Relaxed crystal structures

NbF (C2/m), relaxed in r2SCAN:
{"group": "C2/m", "cell": {"a": 4.794, "b": 3.081, "c": 7.776, "beta": 94.68}, "sites": [["Nb", "4i", 0.2075, 0, 0.3444], ["F", "4i", 0.1652, 0, 0.8377]]}

NbF (Cmmm), relaxed in r2SCAN:
{"group": "Cmmm", "cell": {"a": 12.655, "b": 4.359, "c": 4.294}, "sites": [["Nb", "2b", 0.5, 0, 0], ["Nb", "2d", 0, 0, 0.5], ["Nb", "4g", 0.1316, 0, 0], ["F", "4g", 0.3209, 0, 0], ["F", "4h", 0.1723, 0, 0.5]]}

Nb2F (C2/m), no spin, relaxed in r2SCAN:
{"group": "C2/m", "cell": {"a": 4.788, "b": 3.169, "c": 12.349, "beta": 93.86}, "sites": [["Nb", "4i", 0.1937, 0, 0.2136], ["Nb", "4i", 0.7336, 0, 0.4057], ["F", "4i", 0.8231, 0, 0.1004]]}

NbF (P31), relaxed in r2SCAN:
{"group": "P3_1", "cell": {"a": 12.435, "c": 2.789}, "sites": [["Nb", "3a", 0.1451, 0.0665, -0.0351], ["Nb", "3a", 0.1567, 0.2888, 0.6667], ["Nb", "3a", 0.3735, 0.283, 0.2291], ["Nb", "3a", 0.3679, 0.0626, 0.6373], ["F", "3a", 0.5323, 0.4617, 0.2341], ["F", "3a", 0.4987, 0.2582, 0.6857], ["F", "3a", 0.3022, 0.4103, 0.1707], ["F", "3a", 0.3155, 0.882, 0.4617]]}

NbF (C2/m), relaxed in r2SCAN:
{"group": "C2/m", "cell": {"a": 9.695, "b": 12.697, "c": 16.653, "beta": 95.08}, "sites": [["Nb", "2c", 0, 0, 0.5], ["Nb", "2d", 0.5, 0, 0.5], ["Nb", "4h", 0, 0.2494, 0.5], ["Nb", "8j", 0.2499, 0.1248, 0.4997], ["Nb", "4i", 0.2235, 0, 0.3595], ["Nb", "4i", 0.725, 0, 0.3605], ["Nb", "8j", 0.2251, 0.2503, 0.3605], ["Nb", "8j", 0.4747, 0.125, 0.3609], ["Nb", "8j", 0.9748, 0.1254, 0.3599], ["Nb", "4i", 0.0186, 0, 0.1176], ["Nb", "8j", 0.1398, 0.1095, -0.0003], ["F", "4i", 0.0393, 0, 0.2634], ["F", "4i", 0.5376, 0, 0.2771], ["F", "8j", 0.0383, 0.2494, 0.2764], ["F", "8j", 0.2895, 0.1247, 0.277], ["F", "8j", 0.7875, 0.1248, 0.2769], ["F", "4i", 0.2994, 0, -0.0007], ["F", "4g", 0, 0.2299, 0], ["F", "8j", 0.1694, 0.1152, 0.1242], ["F", "8j", 0.8702, 0.1154, 0.1249], ["F", "4e", 0.25, 0.25, 0]]}

Nb4F7 (Cmmm), no spin, relaxed in r2SCAN:
{"group": "Cmmm", "cell": {"a": 8.348, "b": 12.775, "c": 2.788}, "sites": [["Nb", "4i", 0, 0.1187, 0], ["Nb", "4h", 0.247, 0, 0.5], ["F", "8p", 0.2594, 0.1306, 0], ["F", "4j", 0, 0.2411, 0.5], ["F", "2c", 0.5, 0, 0.5]]}

NbF (P-1), relaxed in r2SCAN:
{"group": "P-1", "cell": {"a": 8.275, "b": 7.266, "c": 23.064, "alpha": 90.34, "beta": 93.32, "gamma": 59.63}, "sites": [["Nb", "2i", 0.714, 0.2779, 0.3429], ["Nb", "2i", 0.8596, 0.5572, 0.343], ["Nb", "2i", -0.0033, 0.8508, 0.3434], ["Nb", "2i", 0.1461, 0.1292, 0.3446], ["Nb", "2i", 0.2872, 0.4164, 0.3467], ["Nb", "2i", 0.4294, 0.6989, 0.3476], ["Nb", "2i", 0.5719, 0.9852, 0.3457], ["Nb", "2i", 0.2385, 0.755, 0.4482], ["Nb", "2i", 0.3812, 0.0411, 0.4495], ["Nb", "2i", 0.5259, 0.3268, 0.4486], ["Nb", "2i", 0.6689, 0.6135, 0.4488], ["Nb", "2i", 0.8102, 0.9018, 0.4479], ["Nb", "2i", 0.9519, 0.1861, 0.4481], ["Nb", "2i", 0.0951, 0.4704, 0.4488], ["Nb", "2i", 1.0137, 0.4922, 0.1199], ["Nb", "2i", 0.54, 0.4845, 0.1197], ["Nb", "2i", 0.6898, 0.703, 0.1779], ["Nb", "2i", 0.8868, 0.2683, 0.1792], ["Nb", "2i", 0.6589, 0.7192, 0.059], ["Nb", "2i", 0.8694, 0.2685, 0.0596], ["F", "1a", 0, 0, 0], ["F", "1d", 0.5, 0, 0], ["F", "2i", 0.2788, 0.4857, 0.1238], ["F", "2i", 0.5703, 0.9559, 0.1202], ["F", "2i", 0.999, 0.0245, 0.1219], ["F", "2i", 0.7549, 0.4869, 0.2516], ["F", "2i", 0.7488, 0.4996, -0.0069], ["F", "2i", 0.9271, 0.7362, 0.1785], ["F", "2i", 0.4367, 0.7096, 0.1839], ["F", "2i", 0.1522, 0.2363, 0.179], ["F", "2i", 0.6471, 0.2474, 0.1846], ["F", "2i", 0.9, 0.7393, 0.0582], ["F", "2i", 0.4041, 0.7282, 0.0584], ["F", "2i", 0.1241, 0.2571, 0.0592], ["F", "2i", 0.6261, 0.2516, 0.058], ["F", "2i", 0.9573, 0.0905, 0.2744], ["F", "2i", 0.3756, 0.951, 0.2836], ["F", "2i", 0.7802, 0.8221, 0.2787], ["F", "2i", 0.0919, 0.389, 0.2838], ["F", "2i", 0.2297, 0.6723, 0.2852], ["F", "2i", 0.5077, 0.2474, 0.2848]]}

NbF (P1), relaxed in r2SCAN:
{"group": "P1", "cell": {"a": 8.089, "b": 8.437, "c": 18.277, "alpha": 86.24, "beta": 87.42, "gamma": 86.46}, "sites": [["Nb", "1a", 0.08, 0.107, 0.33], ["Nb", "1a", 0.08, 0.4416, 0.3316], ["Nb", "1a", 0.0815, 0.7753, 0.3305], ["Nb", "1a", 0.4134, 0.2194, 0.3309], ["Nb", "1a", 0.4141, 0.553, 0.3307], ["Nb", "1a", 0.4148, 0.8864, 0.3303], ["Nb", "1a", 0.7472, 0.3309, 0.331], ["Nb", "1a", 0.7476, 0.6645, 0.3305], ["Nb", "1a", 0.7466, 0.9983, 0.3299], ["Nb", "1a", 0.9039, 0.8737, 0.4588], ["Nb", "1a", 0.9046, 0.2065, 0.4592], ["Nb", "1a", 0.9039, 0.5406, 0.4593], ["Nb", "1a", 0.237, 0.9849, 0.459], ["Nb", "1a", 0.2373, 0.3178, 0.4594], ["Nb", "1a", 0.2373, 0.6517, 0.459], ["Nb", "1a", 0.5713, 0.0957, 0.4588], ["Nb", "1a", 0.5706, 0.4291, 0.459], ["Nb", "1a", 0.5707, 0.7626, 0.4588], ["Nb", "1a", 0.0602, 0.0823, 0.5886], ["Nb", "1a", 0.0607, 0.4161, 0.5877], ["Nb", "1a", 0.0606, 0.7497, 0.5875], ["Nb", "1a", 0.394, 0.1941, 0.5874], ["Nb", "1a", 0.3941, 0.5275, 0.5874], ["Nb", "1a", 0.3944, 0.8608, 0.5872], ["Nb", "1a", 0.7273, 0.3055, 0.5873], ["Nb", "1a", 0.7272, 0.6384, 0.5876], ["Nb", "1a", 0.7275, 0.9716, 0.5874], ["Nb", "1a", 0.2446, -0.0068, 0.0021], ["Nb", "1a", 0.7633, 0.0071, 0.0024], ["Nb", "1a", -0.0018, 0.2385, 0.0018], ["Nb", "1a", 0.0098, 0.7619, 0.002], ["Nb", "1a", 0.9941, 0.9858, 0.1089], ["Nb", "1a", 0.0139, 0.015, 0.8924], ["F", "1a", 0.9735, 0.9684, 0.2417], ["F", "1a", 0.9678, 0.2993, 0.2547], ["F", "1a", 0.9683, 0.63, 0.2547], ["F", "1a", 0.3003, 0.0777, 0.2537], ["F", "1a", 0.3001, 0.4091, 0.2543], ["F", "1a", 0.2994, 0.743, 0.2536], ["F", "1a", 0.6341, 0.1875, 0.2537], ["F", "1a", 0.6341, 0.5206, 0.2539], ["F", "1a", 0.6348, 0.8533, 0.2534], ["F", "1a", 0.1755, 0.228, 0.6637], ["F", "1a", 0.174, 0.5599, 0.6641], ["F", "1a", 0.1774, 0.8907, 0.6632], ["F", "1a", 0.5069, 0.3378, 0.664], ["F", "1a", 0.507, 0.671, 0.6641], ["F", "1a", 0.5072, 1.0042, 0.6638], ["F", "1a", 0.8402, 0.4489, 0.6642], ["F", "1a", 0.8403, 0.7819, 0.664], ["F", "1a", 0.8366, 0.1174, 0.6633], ["F", "1a", 0.252, 0.2377, 0.0029], ["F", "1a", 0.7424, 0.2531, 0.003], ["F", "1a", 0.2654, 0.747, 0.0029], ["F", "1a", 0.7558, 0.7623, 0.0034], ["F", "1a", 0.2481, 0.9746, 0.1154], ["F", "1a", 0.739, 0.9949, 0.1158], ["F", "1a", 0.9867, 0.2298, 0.1151], ["F", "1a", 1.0014, 0.74, 0.1153], ["F", "1a", 0.7586, 0.0237, 0.8897], ["F", "1a", 0.2698, 0.0071, 0.8894], ["F", "1a", 0.0212, 0.769, 0.8894], ["F", "1a", 0.007, 0.2619, 0.8893], ["F", "1a", 0.5041, 0.0006, 0.0008], ["F", "1a", 0.0042, 0.5004, 0.0008], ["F", "1a", 0.0237, 0.0295, 0.786]]}

NbF (Pmmn), relaxed in r2SCAN:
{"group": "Pmmn", "origin": 2, "cell": {"a": 3.262, "b": 2.881, "c": 6.799}, "sites": [["Nb", "2a", 0.25, 0.25, 0.136], ["F", "2b", 0.25, 0.75, 0.3582]]}

Nb3F2 (C2/m), no spin, relaxed in r2SCAN:
{"group": "C2/m", "cell": {"a": 4.79, "b": 3.184, "c": 10.038, "beta": 81.16}, "sites": [["Nb", "2d", 0.5, 0, 0.5], ["Nb", "4i", 0.0685, 0, 0.2649], ["F", "4i", 0.764, 0, 0.1244]]}

NbF (C2/m), relaxed in r2SCAN+rVV10:
{"group": "C2/m", "cell": {"a": 4.777, "b": 3.075, "c": 7.539, "beta": 94.8}, "sites": [["Nb", "4i", 0.2069, 0, 0.3396], ["F", "4i", 0.167, 0, 0.8481]]}

NbF (C2/m), relaxed in r2SCAN+rVV10:
{"group": "C2/m", "cell": {"a": 9.645, "b": 12.64, "c": 16.514, "beta": 95.04}, "sites": [["Nb", "2c", 0, 0, 0.5], ["Nb", "2d", 0.5, 0, 0.5], ["Nb", "4h", 0, 0.2495, 0.5], ["Nb", "8j", 0.2499, 0.1249, 0.4998], ["Nb", "4i", 0.2234, 0, 0.3582], ["Nb", "4i", 0.7244, 0, 0.3588], ["Nb", "8j", 0.2245, 0.2502, 0.3588], ["Nb", "8j", 0.4744, 0.1251, 0.3592], ["Nb", "8j", 0.9741, 0.1256, 0.3584], ["Nb", "4i", 0.0187, 0, 0.1185], ["Nb", "8j", 0.1402, 0.1097, -0.0004], ["F", "4i", 0.0382, 0, 0.262], ["F", "4i", 0.5366, 0, 0.2743], ["F", "8j", 0.0373, 0.2492, 0.2736], ["F", "8j", 0.2886, 0.1245, 0.2746], ["F", "8j", 0.7863, 0.1248, 0.2743], ["F", "4i", 0.3008, 0, -0.0009], ["F", "4g", 0, 0.2306, 0], ["F", "8j", 0.1698, 0.116, 0.125], ["F", "8j", 0.8701, 0.1162, 0.1259], ["F", "4e", 0.25, 0.25, 0]]}

NbF (P21/c), relaxed in r2SCAN:
{"group": "P2_1/c", "cell": {"a": 2.838, "b": 24.558, "c": 21.441, "beta": 92.48}, "sites": [["Nb", "4e", 0.0228, 0.1249, 0.2711], ["Nb", "4e", 0.0912, 0.1884, 0.9418], ["Nb", "4e", 0.0288, 0.706, 0.8325], ["Nb", "4e", 0.1583, 0.6332, 0.4478], ["Nb", "4e", 0.1599, 0.0266, 0.0512], ["Nb", "4e", 0.2303, 0.1843, 0.1642], ["Nb", "4e", 0.4399, 0.7377, 0.2204], ["Nb", "4e", 0.5414, 0.7424, 0.4437], ["Nb", "4e", 0.4536, 0.5752, 0.3379], ["Nb", "4e", 0.4831, 0.0819, 0.9418], ["F", "4e", 0.0433, 0.1961, 0.7658], ["F", "4e", 0.0145, 0.6212, 0.6232], ["F", "4e", 0.2082, 0.2314, 0.4663], ["F", "4e", 0.067, 0.1909, 0.335], ["F", "4e", 0.0563, 0.0448, 0.233], ["F", "4e", 0.0387, 0.6891, 0.9286], ["F", "4e", 0.4711, 0.1435, 0.671], ["F", "4e", 0.4579, 0.5923, 0.1676], ["F", "4e", 0.4319, 0.7203, 0.6312], ["F", "4e", 0.5903, 0.5128, 0.6299]]}
